Relaxed structures: amorphous SiO2/HfO2 with an oxide layer of 75% Dy and 25% Ga

Each slab has the added oxide between SiO2 below and HfO2 above. Learned potentials melted, quenched and relaxed it. DFT then relaxed only its middle, for up to 12 steps.

A slab (Dy6Ga2Hf24O108Si24), relaxed in r2SCAN:
164
Lattice="10.5 0 0 0 10.5 0 0 0 29" pbc="T T F"
O 6.786 10.088 5.273
O 1.712 0.873 5.401
O 9.535 0.22 5.478
O 4.285 0.281 5.466
O 4.627 8.132 5.532
O 7.779 2.079 5.832
O 3.583 2.873 5.825
O 4.343 5.45 5.779
O 2.183 6.984 5.847
Si 5.308 9.598 5.883
Si 8.001 0.454 6.011
Si 3.167 1.306 6.033
Si 0.483 0.132 6.213
Si 3.774 6.914 6.244
O 9.868 6.897 6.157
O 8.024 4.979 6.424
O 0.832 9.074 6.486
Si 4.42 4.039 6.607
Si 0.841 7.464 6.635
Si 7.532 3.424 6.756
O 5.934 3.531 6.814
Si 8.569 6.41 7.046
O 7.524 7.674 7.288
O 5.565 9.463 7.48
O 7.997 10.326 7.54
O 3.092 1.121 7.639
O 0.487 0.898 7.659
O 3.866 6.94 7.888
Si 7.041 9.083 8.042
O 8.294 2.97 8.107
O 3.903 4.361 8.122
O 1.005 6.893 8.159
Si 1.804 0.98 8.604
O 9.058 6.115 8.557
Si 3.947 5.738 8.995
O 1.751 2.558 9.197
Si 0 6.249 9.286
O 7.145 9.043 9.648
Si 8.076 2.732 9.714
O 0.355 4.73 9.686
O 7.798 1.128 9.839
O 1.971 10.397 9.765
O 2.711 5.322 9.945
Si 1.728 3.952 10.038
O 5.252 5.856 9.959
O 6.847 3.728 10.155
O 4.32 9.317 10.458
O 10.389 7.183 10.592
Si 7.909 10.215 10.557
O 9.266 2.928 10.81
Si 5.744 4.587 10.971
O 9.3 9.532 10.989
Si 3.097 10.214 10.975
O 3.509 1.245 11.399
O 4.582 3.632 11.488
Dy 5.716 8.115 11.461
O 1.977 3.476 11.571
Si 9.595 8.059 11.704
O 8.08 7.342 11.918
O 6.924 10.254 11.851
Si 3.341 2.708 12.085
O 6.26 5.591 12.149
O 2.401 9.46 12.243
Si 8.915 3.18 12.407
O 8.704 4.798 12.478
O 7.51 2.311 12.598
Si 7.697 5.993 12.863
Si 7.293 0.783 13.136
O 10.321 8.111 13.11
O 4.738 8.507 13.201
O 2.591 7.029 13.425
Si 3.142 8.531 13.419
O 9.897 2.757 13.575
O 3.313 2.674 13.664
O 8.63 0.18 13.837
O 6.154 0.558 14.222
O 7.517 6.364 14.367
Dy 1.238 5.903 14.569
O 2.716 9.36 14.782
Dy 0.17 9.574 14.751
Ga 2.491 2.53 15.268
O 9.747 4.798 15.402
O 0.761 1.5 15.545
Hf 9.681 2.824 15.65
O 8.779 8.826 15.553
Hf 7.407 10.189 15.602
O 1.897 4.229 15.734
O 0.673 7.643 15.803
Dy 8.928 6.743 16.004
Ga 3.856 10.042 16.079
O 8.035 1.544 16.174
O 3.367 1.292 16.302
O 5.612 9.408 16.378
O 10.463 3.078 17.586
O 2.804 9.563 17.646
O 0.094 9.865 17.591
Dy 1.389 1.217 17.795
O 2.425 6.444 17.83
O 10.352 6.394 17.814
O 7.74 6.781 17.846
O 7.77 10.027 17.794
O 7.905 3.262 17.937
O 5.183 6.775 17.861
Hf 1.129 8.109 17.939
O 2.514 3.175 17.991
Hf 6.813 1.489 18.072
Hf 1.247 4.747 18.086
O 5.33 2.8 18.25
Dy 6.386 4.886 18.2
Hf 6.286 8.445 18.31
O 5.408 0.059 18.714
Hf 9.227 9.995 19.304
Hf 9.238 3.05 19.417
Hf 9.075 6.516 19.443
Hf 3.794 6.585 19.369
O 10.271 1.248 19.461
Hf 3.774 3.187 19.462
O 10.256 8.252 19.523
Hf 3.714 9.921 19.484
O 10.312 4.738 19.62
O 4.891 4.897 19.697
O 2.781 1.254 19.788
O 7.726 1.365 19.824
O 2.38 8.267 19.82
O 4.943 8.296 19.791
O 2.414 4.84 19.871
O 7.75 4.917 19.915
O 7.713 8.369 19.863
O 3.631 3.069 21.544
O 8.882 3.065 21.54
O 3.632 6.568 21.542
O 8.881 6.564 21.541
O 3.631 10.066 21.543
O 8.881 10.064 21.541
O 1.103 3.065 21.739
O 6.354 3.064 21.738
O 1.103 6.567 21.738
O 6.352 6.564 21.736
O 1.103 10.067 21.738
O 6.352 10.065 21.736
Hf 2.216 1.316 22.027
Hf 7.466 1.315 22.023
Hf 2.216 4.818 22.027
Hf 7.467 4.815 22.023
Hf 2.217 8.317 22.026
Hf 7.466 8.315 22.023
Hf 4.881 3.065 23.128
Hf 10.129 3.064 23.127
Hf 4.88 6.564 23.127
Hf 10.128 6.564 23.126
Hf 4.88 10.064 23.128
Hf 10.13 10.064 23.127
O 3.582 1.318 23.501
O 6.024 1.315 23.549
O 8.831 1.317 23.498
O 0.773 4.815 23.549
O 3.582 4.821 23.503
O 6.024 4.814 23.549
O 8.832 4.816 23.499
O 3.583 8.318 23.502
O 6.025 8.314 23.547
O 8.832 8.316 23.498
O 0.774 1.314 23.551
O 0.774 8.315 23.55

A slab (Dy6Ga2Hf24O108Si24), relaxed in r2SCAN:
164
Lattice="10.5 0 0 0 10.5 0 0 0 29" pbc="T T F"
O 10.209 9.089 5.288
O 7.659 10.104 5.278
O 9.969 1.146 5.375
O 5.818 1.536 5.393
O 5.078 9.391 5.353
O 4.571 6.675 5.469
O 2.568 8.235 5.488
O 1.618 2.688 5.638
O 4.926 4.071 5.84
Si 9.177 10.267 5.808
Si 6.171 0 5.854
O 2.42 5.132 5.879
Si 4.148 8.184 5.942
O 7.561 3.459 6.027
Si 1.2 8.951 6.002
O 1.77 10.483 6.014
Si 0.911 1.338 6.144
Si 6.017 2.934 6.232
Si 4.015 5.354 6.257
Si 1.333 4.062 6.473
O 10.188 4.301 6.48
Si 8.727 3.839 7.117
O 0.701 8.116 7.306
O 9.097 10.41 7.448
O 6.209 0.022 7.484
O 4.386 8.223 7.565
O 0.667 1.459 7.744
O 5.759 2.565 7.803
O 4.184 5.686 7.866
O 1.819 3.884 7.994
O 8.077 5.046 7.978
O 8.884 2.545 8.09
Si 9.695 1.157 8.334
Si 5.887 1.155 8.594
Si 4.749 7.035 8.625
O 6.361 6.863 8.835
Si 0.97 7.788 8.841
O 1.247 6.179 8.943
Si 7.309 5.658 9.213
O 4.479 0.848 9.35
Si 1.678 4.687 9.387
O 2.236 8.565 9.468
O 7.05 1.149 9.711
O 9.792 0.741 9.856
O 6.392 4.574 9.997
O 3.127 4.508 10.121
O 4.258 7.384 10.117
O 10.378 8.043 10.084
O 8.359 6.248 10.279
O 0.611 4.131 10.495
Si 4.064 0.739 10.918
Si 3.148 8.318 10.925
O 3.091 10.001 11.225
Si 6.799 1.239 11.284
O 3.68 2.233 11.428
Si 3.449 3.837 11.552
Si 6.276 4.274 11.562
Si 0.342 7.719 11.619
O 5.486 0.373 11.686
O 1.944 7.386 11.745
O 6.621 2.746 11.765
Dy 10.267 0.431 11.851
Si 8.255 6.436 11.855
O 1.033 2.017 12.107
Si 0.782 3.587 12.062
O 4.796 4.563 12.149
O 8.021 0.68 12.173
O 9.809 6.617 12.325
O 7.378 5.15 12.406
O 7.516 7.794 12.4
O 4.185 8.087 12.459
O 2.245 4.263 12.557
O 0.069 8.922 12.646
O 10.073 3.993 12.994
Ga 5.855 8.355 13.046
Si 7.812 0.621 13.871
O 6.764 9.813 13.954
O 9.266 0.09 14.227
O 7.312 2.112 14.236
Dy 3.316 6.617 14.197
Dy 8.948 8.325 14.251
Dy 8.539 4.116 14.429
O 8.268 6.28 14.714
O 5.486 7.42 14.727
O 6.341 4.371 15.338
O 3.249 4.92 15.477
Ga 6.634 6.185 15.599
O 4.732 1.02 15.716
O 2.593 7.887 15.678
Hf 6.106 2.462 16.016
Dy 5.826 9.604 16.031
O 7.852 8.439 16.163
O 7.342 0.809 16.34
O 9.008 3.947 16.486
Dy 3.202 1.072 17.365
O 4.599 3.026 17.365
Hf 3.178 4.645 17.363
O 6.84 6.205 17.54
O 4.199 9.484 17.541
O 4.255 6.464 17.574
Hf 2.757 7.976 17.622
O 1.919 2.947 17.681
O 1.635 9.825 17.666
O 1.687 6.121 17.762
O 7.079 2.783 17.929
Hf 8.261 4.641 18.101
Hf 7.984 7.997 18.083
O 6.657 9.676 18.099
Hf 8.039 0.803 18.223
O 9.315 6.543 18.368
O 9.183 9.498 18.636
O 9.908 1.38 18.684
O 4.43 1.081 19.212
Hf 0.74 2.804 19.29
Hf 5.513 2.879 19.328
O 9.804 4.262 19.277
Hf 5.353 6.289 19.308
Hf 0.53 9.976 19.265
O 4.341 4.541 19.358
Hf 0.515 6.082 19.355
Hf 5.185 9.684 19.439
O 1.294 8.037 19.647
O 4.155 7.971 19.628
O 6.878 4.586 19.78
O 6.821 7.854 19.795
O 1.7 1.046 19.855
O 6.949 1.08 19.867
O 1.722 4.535 19.901
O 0.447 2.774 21.472
O 5.697 2.776 21.476
O 0.452 6.277 21.474
O 5.7 6.274 21.475
O 0.45 9.778 21.475
O 5.7 9.777 21.476
O 2.975 2.776 21.674
O 8.226 2.775 21.671
O 2.979 6.274 21.672
O 8.228 6.275 21.669
O 2.978 9.776 21.672
O 8.227 9.775 21.678
Hf 1.864 1.024 21.957
Hf 7.115 1.025 21.961
Hf 1.865 4.525 21.959
Hf 7.114 4.525 21.958
Hf 1.867 8.025 21.958
Hf 7.116 8.025 21.96
Hf 4.45 2.775 23.063
Hf 9.701 2.774 23.059
Hf 4.452 6.274 23.062
Hf 9.701 6.274 23.06
Hf 4.452 9.775 23.061
Hf 9.704 9.774 23.063
O 0.5 1.026 23.431
O 5.748 1.027 23.434
O 0.497 4.525 23.429
O 5.747 4.524 23.432
O 0.499 8.026 23.43
O 5.749 8.023 23.432
O 3.307 1.026 23.485
O 8.558 1.027 23.487
O 3.305 4.526 23.487
O 8.556 4.525 23.482
O 3.308 8.026 23.484
O 8.558 8.022 23.486

A slab (Dy6Ga2Hf24O108Si24), relaxed in r2SCAN:
164
Lattice="10.5 0 0 0 10.5 0 0 0 30" pbc="T T F"
O 7.376 3.233 5.445
O 6.539 0.26 5.853
Si 7.037 1.801 6.23
O 9.09 5.178 6.345
O 6.461 5.6 6.399
Si 7.638 4.477 6.486
O 8.537 1.467 6.758
O 10.352 9.984 6.814
O 4.227 7.091 6.859
O 6.605 8.215 6.917
O 0.634 2.072 7.038
O 5.668 2.308 6.97
O 10.481 7.232 7.073
Si 6.073 9.755 7.069
Si 5.798 6.813 7.228
O 4.453 9.65 7.206
Si 9.944 0.983 7.344
O 2.06 8.692 7.34
O 3.15 3.108 7.435
O 0.946 4.693 7.447
Si 10.15 5.696 7.47
Si 0.469 8.68 7.59
Si 3.575 8.362 7.676
Si 1.544 3.213 7.776
O 7.687 3.846 7.984
Si 4.573 2.698 8.096
O 6.627 10.364 8.485
O 5.784 6.479 8.835
O 9.738 0.863 8.945
O 5.279 3.87 9.01
O 9.519 5.755 8.963
O 4.537 1.378 9.052
O 0.088 8.867 9.172
O 3.736 7.984 9.265
O 1.504 2.949 9.363
Si 6.876 3.673 9.368
Si 5.978 0.838 9.617
O 6.966 2.125 9.842
Si 4.592 6.781 9.924
Si 10.258 10.247 10.03
O 3.626 5.482 10.066
O 7.607 4.658 10.429
Si 8.902 5.66 10.436
O 1.051 0.595 10.688
Si 1.522 2.174 10.773
O 8.476 7.166 10.792
O 5.92 0.087 11.041
O 3.032 2.745 11.124
O 9.17 9.714 11.145
Si 3.433 4.344 11.213
O 5.089 7.314 11.369
O 10.011 5.2 11.515
O 0.58 2.894 11.876
O 4.888 4.232 11.919
Si 8.622 8.33 11.888
O 2.191 5.056 12.043
Si 0.676 4.454 12.363
O 7.17 8.277 12.646
Si 5.81 0.35 12.665
Si 5.559 7.985 12.775
O 4.854 1.644 12.873
O 9.74 7.997 13.009
Si 4.957 3.23 13.219
O 4.96 9.492 13.171
O 7.132 0.422 13.539
O 0.578 4.681 13.927
O 6.297 3.524 14.015
O 3.607 3.72 13.991
O 4.948 7.145 14.028
Dy 2.99 5.967 14.509
Si 10.195 7.654 14.53
O 1.299 7.372 14.663
O 8.554 2.313 15.174
O 9.295 6.46 15.177
Dy 8.391 0.065 15.272
Dy 9.557 4.167 15.395
O 10.048 8.993 15.462
O 1.538 2.334 15.564
Ga 3.234 3.008 15.674
Hf 6.687 2.852 15.832
Dy 4.836 8.953 15.847
O 6.969 8.817 15.93
O 4.781 2.318 16.183
O 7.445 4.624 16.318
O 3.064 4.763 16.314
O 3.458 7.323 16.43
Dy 7.601 6.861 16.569
Dy 1.557 8.704 16.605
O 6.992 0.918 16.736
O 3.2 10.155 16.733
Si 0.841 2.198 17.003
O 10.374 0.872 17.083
O 10.48 3.578 17.325
Hf 3.527 5.823 17.973
O 2.003 1.982 18.148
O 5.726 6.715 18.086
O 1.32 7.125 18.145
O 8.974 6.947 18.234
O 5.13 9.337 18.326
Hf 6.84 0.071 18.497
O 8.615 9.448 18.501
O 5.034 4.372 18.631
Hf 3.458 0.261 18.729
O 1.498 9.727 18.719
O 1.879 4.748 18.776
Hf 10.451 5.567 18.802
O 8.467 4.593 18.856
Hf 10.103 0.255 19.013
O 5.334 1.319 19.015
Ga 6.687 5.292 19.102
O 8.215 1.376 19.273
O 3.461 7.008 19.72
Hf 5.249 8.021 19.936
Hf 1.756 3.087 19.997
Hf 8.656 7.992 20.014
Hf 1.671 8.107 20
O 0.044 1.845 20.095
Hf 4.914 2.961 20.113
Hf 8.77 3.067 20.115
O 3.236 1.693 20.23
O 6.947 6.783 20.281
O 10.455 6.892 20.333
O 3.455 9.431 20.416
O 6.858 9.379 20.428
O 6.809 3.852 20.548
O 10.455 4.268 20.49
O 10.295 9.395 20.548
O 3.4 4.171 20.657
O 1.646 2.98 22.187
O 5.14 2.981 22.186
O 8.643 2.986 22.181
O 1.64 8.232 22.184
O 5.149 8.233 22.182
O 8.639 8.234 22.184
O 1.641 0.257 22.384
O 5.145 0.257 22.377
O 8.643 0.262 22.368
O 1.645 5.506 22.379
O 5.143 5.508 22.375
O 8.642 5.509 22.377
Hf 3.393 4.391 22.671
Hf 6.891 4.393 22.666
Hf 10.392 4.395 22.667
Hf 3.392 9.644 22.667
Hf 6.895 9.641 22.666
Hf 10.39 9.644 22.668
Hf 1.642 1.729 23.771
Hf 5.144 1.726 23.768
Hf 8.642 1.728 23.763
Hf 1.643 6.978 23.767
Hf 5.144 6.978 23.767
Hf 8.642 6.978 23.768
O 3.392 3.019 24.145
O 6.891 3.018 24.137
O 10.391 3.021 24.138
O 3.393 8.271 24.136
O 6.892 8.27 24.142
O 10.387 8.271 24.139
O 3.394 0.579 24.194
O 6.897 0.577 24.191
O 10.388 0.58 24.194
O 3.394 5.83 24.195
O 6.891 5.827 24.194
O 10.392 5.83 24.193

A slab (Dy6Ga2Hf24O108Si24), relaxed in r2SCAN:
164
Lattice="10.5 0 0 0 10.5 0 0 0 29" pbc="T T F"
O 6.931 1.698 5.169
O 6.355 4.455 5.398
O 7.755 9.486 5.393
O 8.863 3.273 5.518
O 6.727 7.056 5.668
Si 7.271 3.165 5.813
O 9.401 7.14 5.756
Si 6.895 0.259 5.97
O 0.881 2.665 6.006
O 5.298 10.439 5.973
O 4.234 6.1 6.083
Si 8.002 7.991 6.055
Si 5.842 5.8 6.214
O 1.516 6.285 6.222
O 3.029 1.208 6.591
O 3.01 3.944 6.613
Si 10.006 3.238 6.655
Si 2.876 5.554 6.807
Si 10.464 6.344 6.762
Si 2.219 2.569 6.925
O 10.113 4.796 7.101
Si 4.367 0.51 7.176
O 7.133 3.147 7.426
O 7.339 0.576 7.529
O 8.03 8.326 7.639
O 6.109 5.636 7.801
O 9.803 2.257 7.973
O 5.075 1.674 8.079
O 4.183 9.731 8.138
O 10.271 7.116 8.186
Si 6.678 1.872 8.296
O 2.779 5.827 8.406
O 1.797 2.549 8.505
Si 8.895 7.682 8.844
Si 0.359 2.134 9.199
Si 6.504 5.77 9.362
O 7.81 6.719 9.571
O 0.284 0.598 9.677
Si 3.939 9.297 9.659
Si 3.441 6.392 9.794
O 3.062 7.951 9.752
O 7.003 1.897 9.854
O 9.304 8.857 9.902
O 5.049 6.131 9.995
O 7.074 4.442 10.125
O 5.421 8.868 10.241
O 3.278 0.026 10.38
O 10.456 3.163 10.407
Si 10.184 9.98 10.694
Si 6.789 3.087 10.927
O 2.814 5.77 11.156
Dy 3.772 1.649 11.521
O 5.347 3.151 11.617
O 0.795 9.308 11.594
O 9.202 0.322 11.753
O 1.964 2.483 11.848
Si 5.752 8.941 11.801
Si 0.607 3.275 11.92
O 7.693 2.63 12.227
O 6.665 10.177 12.191
O 0.828 4.799 12.467
O 6.491 7.631 12.494
Si 8.852 1.564 12.723
Si 2.275 5.542 12.665
O 4.346 9.138 12.651
O 10.105 2.535 12.97
O 4.532 1.16 13.546
O 3.289 4.489 13.472
O 2.196 6.879 13.616
Dy 1.264 9.008 13.596
Dy 7.838 9.207 13.788
Dy 5.946 2.923 13.92
Ga 6.214 6.552 13.96
Si 4.51 10.101 13.975
O 8.306 0.953 14.14
O 6.73 4.874 14.213
O 9.824 8.486 14.261
O 3.105 9.766 14.699
O 1.737 2.805 14.828
O 5.792 9.7 14.888
Si 2.918 3.892 14.98
O 4.856 7.018 15.142
O 7.454 7.368 15.125
O 0.767 0.383 15.165
O 4.344 3.316 15.533
Si 0.756 1.908 15.757
O 2.357 5.101 15.848
Hf 2.908 6.99 15.755
O 6.963 2.726 15.853
O 1.327 8.294 16.018
O 9.785 2.56 16.127
O 8.027 9.487 16.228
Hf 8.243 1.081 16.259
Hf 9.717 8.107 16.256
Dy 7.743 4.921 16.356
Hf 6.059 8.309 16.483
Hf 2.396 10.269 16.59
O 9.619 6.21 16.739
O 3.894 8.573 16.815
O 3.946 0.924 16.994
O 1.478 1.642 17.197
Hf 5.166 2.531 17.322
O 6.718 6.679 17.489
O 6.71 1.095 17.59
O 9.601 0.53 17.699
O 3.109 6.489 17.8
O 6.094 4.187 18.006
O 10.189 8.254 18.267
O 3.514 3.258 18.531
O 8.667 4.486 18.459
O 5.538 9.021 18.535
O 2.465 9.845 18.633
Dy 10.116 2.635 18.672
O 0.896 4.459 18.724
Hf 10.062 6.107 18.825
Hf 3.69 8.205 18.807
Ga 2.968 1.355 18.999
Hf 2.715 5.067 19.184
Hf 6.672 5.644 19.216
Hf 6.611 0.097 19.322
Hf 9.763 9.94 19.357
O 8.039 9.244 19.515
O 4.821 1.255 19.625
O 4.795 6.554 19.721
O 8.425 1.336 19.77
O 1.272 1.565 19.761
O 8.358 6.625 19.774
O 1.442 6.702 19.751
O 3.083 0.119 21.369
O 6.585 0.12 21.369
O 10.081 0.113 21.366
O 3.077 5.368 21.367
O 6.583 5.37 21.364
O 10.086 5.363 21.365
O 3.083 2.644 21.558
O 6.582 2.646 21.555
O 10.082 2.639 21.561
O 3.083 7.894 21.559
O 6.582 7.896 21.556
O 10.084 7.891 21.558
Hf 1.333 1.526 21.85
Hf 4.831 6.78 21.848
Hf 8.332 6.778 21.846
Hf 4.832 1.529 21.85
Hf 8.332 1.526 21.851
Hf 1.332 6.774 21.851
Hf 3.082 4.112 22.949
Hf 6.583 4.113 22.946
Hf 10.083 4.111 22.95
Hf 6.584 9.362 22.95
Hf 10.083 9.36 22.95
Hf 3.083 9.361 22.951
O 1.33 0.151 23.321
O 4.833 0.154 23.321
O 8.333 0.153 23.325
O 1.33 5.402 23.326
O 4.831 5.404 23.317
O 8.332 5.405 23.317
O 1.334 2.961 23.376
O 4.833 2.963 23.376
O 8.33 2.963 23.376
O 1.333 8.21 23.377
O 4.834 8.212 23.377
O 8.332 8.212 23.373

A slab (Dy6Ga2Hf24O108Si24), relaxed in r2SCAN:
164
Lattice="10.5 0 0 0 10.5 0 0 0 29" pbc="T T F"
O 0.493 5.216 5.08
O 2.573 7.153 5.268
O 10.473 7.84 5.523
O 10.097 2.412 5.684
Si 1.056 6.641 5.705
O 5.292 7.533 5.787
O 3.752 9.564 5.82
O 7.954 8.522 5.933
Si 0.107 3.94 6.072
O 7.368 5.939 6.148
Si 3.743 7.962 6.12
O 5.491 1.182 6.286
Si 6.806 7.455 6.403
O 10.063 10.273 6.41
Si 9.496 8.738 6.475
O 2.925 1.389 6.559
Si 4.159 0.345 6.712
O 8.011 1.134 6.82
Si 9.605 1.288 6.792
O 1.523 3.655 6.776
O 6.892 3.44 6.94
O 9.396 4.462 7.01
Si 6.64 1.864 7.217
Si 7.82 4.749 7.173
O 1.114 6.364 7.298
Si 2.595 2.684 7.449
O 3.295 7.754 7.684
O 3.906 3.559 7.769
O 6.683 7.696 8.015
O 9.544 8.254 8.036
O 5.128 5.672 8.237
O 4.412 10.347 8.248
O 10.08 1.79 8.286
Si 2.109 6.927 8.43
O 7.615 5.301 8.691
O 6.284 1.548 8.783
O 2.072 2.208 8.886
Si 4.027 4.717 8.89
Si 6.416 6.373 8.899
O 2.711 5.642 9.176
Si 10.386 8.826 9.329
O 0.643 10.257 9.335
Si 5.5 0.285 9.426
Si 0.725 1.427 9.375
O 1.1 7.701 9.529
O 6.664 9.73 9.948
O 4.363 4.102 10.308
O 6.328 6.537 10.499
O 9.213 8.754 10.502
O 4.645 0.728 10.691
O 0.511 2.077 10.797
Si 7.94 9.775 10.981
O 8.466 0.762 11.154
Si 4.205 4.144 11.923
Dy 10.136 6.413 11.9
Si 6.657 5.851 11.964
Ga 9.953 1.43 12.059
O 8.15 5.251 12.141
Si 4.135 1.068 12.181
O 2.691 0.38 12.372
O 3.929 2.651 12.382
O 5.662 4.664 12.391
O 7.434 9.427 12.524
O 3.052 5.055 12.56
O 6.413 7.074 12.99
O 0.189 0.138 13.123
O 9.033 7.571 13.135
O 9.049 2.491 13.174
O 1.161 7.187 13.199
O 5.179 0.642 13.32
O 0.095 4.801 13.261
Si 7.588 8.076 13.477
Si 1.699 0.24 13.67
Dy 7.423 1.052 13.824
Hf 8.612 4.216 14.105
Hf 1.843 5.227 14.105
O 2.223 9.339 14.369
Si 1.266 8.033 14.601
O 2 1.346 14.8
O 7.205 2.989 14.855
O 7.335 8.338 15.062
O 2.266 6.889 15.312
Dy 4.319 0.609 15.439
O 7.83 5.78 15.361
O 10.472 8.378 15.436
O 6.45 0.481 15.586
O 2.312 4.008 15.581
O 9.766 4.17 15.712
O 8.927 1.139 15.913
O 5.288 6.766 15.857
Si 6.862 6.976 15.933
Dy 0.557 2.377 16.367
O 4.95 2.416 16.485
Hf 7.175 1.991 16.736
Hf 3.614 7.453 16.826
O 4.377 9.387 16.772
Dy 9.495 9.701 16.853
Hf 3.586 3.612 17.235
Hf 8.916 5.272 17.313
O 0.64 0.378 17.496
O 7.322 3.931 17.545
O 7.428 7.061 17.458
O 3.338 5.635 17.689
O 1.929 8.154 17.702
O 2.272 2.347 17.849
O 10.359 3.991 18.074
O 6.394 0.602 18.214
O 9.867 6.893 18.378
O 8.847 1.736 18.582
Hf 4.94 9.687 18.699
O 4.448 7.67 18.777
O 4.725 4.025 18.932
O 8.74 9.435 18.938
O 3.481 0.237 19.238
Hf 1.592 0.726 19.18
Hf 1.001 7.601 19.24
Ga 6.592 4.157 19.339
O 8.411 5.06 19.458
Hf 4.019 5.856 19.606
Dy 7.92 7.431 19.607
Hf 7.713 0.502 19.72
Hf 9.532 3.316 19.669
O 2.006 6.052 20.05
O 0.737 2.3 20.144
O 6.089 5.888 20.102
O 6.418 9.316 20.121
O 1.003 9.432 20.08
O 7.002 2.498 20.173
O 4.759 0.614 21.765
O 10.01 0.611 21.761
O 4.759 4.117 21.767
O 10.011 4.112 21.757
O 4.759 7.614 21.767
O 10.008 7.611 21.758
O 2.039 0.61 21.964
O 7.289 0.61 21.951
O 2.04 4.109 21.961
O 7.289 4.11 21.952
O 2.039 7.612 21.962
O 7.286 7.608 21.959
Hf 0.926 2.36 22.246
Hf 6.174 2.36 22.242
Hf 0.927 5.86 22.242
Hf 6.172 5.858 22.25
Hf 0.926 9.359 22.245
Hf 6.174 9.36 22.244
Hf 8.76 0.608 23.343
Hf 8.762 4.107 23.342
Hf 8.763 7.606 23.343
Hf 3.513 0.61 23.352
Hf 3.512 4.11 23.353
Hf 3.512 7.61 23.354
O 4.809 2.363 23.719
O 10.057 2.363 23.717
O 4.809 5.861 23.729
O 10.058 5.857 23.714
O 4.811 9.363 23.723
O 10.058 9.356 23.717
O 2.367 2.36 23.778
O 7.616 2.358 23.766
O 2.366 5.861 23.773
O 7.617 5.856 23.771
O 2.368 9.361 23.777
O 7.617 9.361 23.766

A slab (Dy6Ga2Hf24O108Si24), relaxed in r2SCAN:
164
Lattice="10.5 0 0 0 10.5 0 0 0 29" pbc="T T F"
O 1.396 0.926 5.209
O 4.021 1.155 5.25
O 2.792 8.955 5.255
O 6.609 2.054 5.404
O 0.823 3.657 5.514
Si 2.76 0.124 5.669
O 9.337 1.757 5.656
O 4.261 6.503 5.706
O 4.731 3.863 5.779
Si 0.438 2.083 5.899
Si 5.057 2.26 5.937
O 1.676 6.366 6.103
Si 2.963 7.455 6.086
O 9.622 5.495 6.315
Si 7.914 2.068 6.409
Si 0.707 5.04 6.453
Si 5.08 5.308 6.504
O 6.716 5.609 6.517
O 8.079 3.522 7.113
Si 8.201 5.135 7.086
O 2.84 0.066 7.288
O 0.707 1.94 7.481
O 5.08 1.998 7.55
O 7.493 1.018 7.6
O 3.342 8.028 7.563
O 5.368 9.921 7.863
O 1.086 4.467 7.965
O 4.499 5.243 8.033
Si 3.788 9.513 8.056
Si 6.01 0.874 8.279
O 8.447 5.785 8.543
Si 0.792 3.009 8.684
O 9.838 2.742 9.298
Si 4.048 5.304 9.535
O 3.482 9.828 9.623
O 6.009 1.023 9.857
O 1.899 2.986 9.852
O 2.857 6.161 9.997
Si 8.746 5.541 10.172
O 4.905 4.513 10.587
O 10.295 5.653 10.589
Si 9.133 2.659 10.747
O 8.284 4.051 10.734
O 7.354 9.36 10.656
O 1.193 9.69 10.827
O 7.758 6.67 10.863
Si 2.732 10.166 11.021
Si 6.92 0.397 11.062
O 8.23 1.382 11.052
O 9.654 8.288 11.321
Si 1.609 2.543 11.407
O 2.52 1.227 11.544
Si 8.067 8.148 11.458
O 10.47 2.388 11.714
Dy 1.563 5.978 11.708
Si 0.351 9.06 12.065
O 3.454 9.369 12.199
Si 4.906 4.34 12.264
O 6.174 0.362 12.434
O 1.812 3.803 12.41
O 4.59 2.872 12.696
O 6.375 4.82 12.759
O 3.829 5.436 12.845
O 1.322 7.92 12.765
O 7.717 8.273 13.071
O 10.332 10.068 13.176
O 8.867 4.187 13.66
Si 7.344 4.459 14.022
Hf 3.014 8.742 14.043
Dy 5.331 1.413 14.056
Dy 0.308 3.377 14.081
Ga 6.527 7.559 14.222
O 4.743 7.56 14.265
Ga 3.926 5.877 14.645
Dy 8.943 9.745 14.746
O 3.743 10.468 14.695
O 7.434 0.85 14.887
O 6.723 3.244 14.896
O 7.184 5.917 14.866
O 2.391 6.801 14.864
O 0.762 1.764 15.261
O 9.69 7.678 15.622
O 0.734 4.869 15.722
O 1.689 9.127 15.655
O 6.961 8.599 15.755
O 4.048 2.321 16.025
O 4.46 5.025 16.135
Dy 2.354 0.761 16.201
Hf 1.045 7.304 16.289
Hf 7.673 2.016 16.439
O 8.875 4.036 16.671
Dy 8.3 6.367 16.68
O 9.031 0.268 16.751
Si 4.574 3.578 16.857
Si 6.181 9.31 17.016
Si 10.439 4.421 17.062
O 4.647 8.901 17.192
O 6.335 0.442 17.3
O 6.143 3.344 17.38
O 10.352 5.929 17.788
O 0.547 3.329 18.03
O 0.381 8.402 17.961
O 2.61 7.024 18.095
O 3.684 3.715 18.292
O 7.151 8.762 18.261
Hf 9.62 9.842 18.361
O 3.131 0.433 18.496
O 7.186 5.808 18.524
O 8.044 2.052 18.64
O 0.293 0.748 18.851
Hf 3.606 8.869 18.96
Hf 6.974 3.807 19.24
Hf 3.597 5.67 19.297
Hf 6.782 0.589 19.409
O 4.877 7.341 19.542
Hf 3.544 1.955 19.646
Hf 0.56 7.064 19.575
Hf 10.438 2.493 19.695
O 9.044 7.539 19.746
O 5.608 2.189 19.776
Hf 7.045 7.312 19.756
O 8.853 4.066 20.025
O 5.326 4.766 20.039
O 1.756 5.36 19.989
O 5.195 9.928 19.975
O 8.516 10.2 20.02
O 1.849 8.608 20.063
O 1.814 2.578 20.261
O 0.026 0.844 21.597
O 3.535 0.844 21.599
O 7.025 0.845 21.6
O 0.03 6.096 21.597
O 3.533 6.093 21.598
O 7.027 6.095 21.598
O 0.03 3.564 21.786
O 3.532 3.563 21.788
O 7.034 3.565 21.79
O 0.026 8.816 21.801
O 3.529 8.815 21.798
O 7.024 8.814 21.799
Hf 1.781 4.678 22.075
Hf 5.282 4.681 22.075
Hf 8.781 4.679 22.077
Hf 1.777 9.927 22.082
Hf 5.277 9.931 22.087
Hf 8.774 9.928 22.084
Hf 0.028 2.092 23.18
Hf 3.53 2.092 23.182
Hf 7.03 2.093 23.184
Hf 0.026 7.338 23.187
Hf 3.528 7.339 23.187
Hf 7.024 7.339 23.188
O 1.778 0.793 23.554
O 5.278 0.796 23.563
O 8.775 0.793 23.556
O 1.779 3.235 23.6
O 5.28 3.239 23.602
O 8.782 3.237 23.606
O 1.777 6.039 23.553
O 5.279 6.041 23.557
O 8.778 6.041 23.555
O 1.777 8.482 23.609
O 5.275 8.486 23.616
O 8.774 8.483 23.611
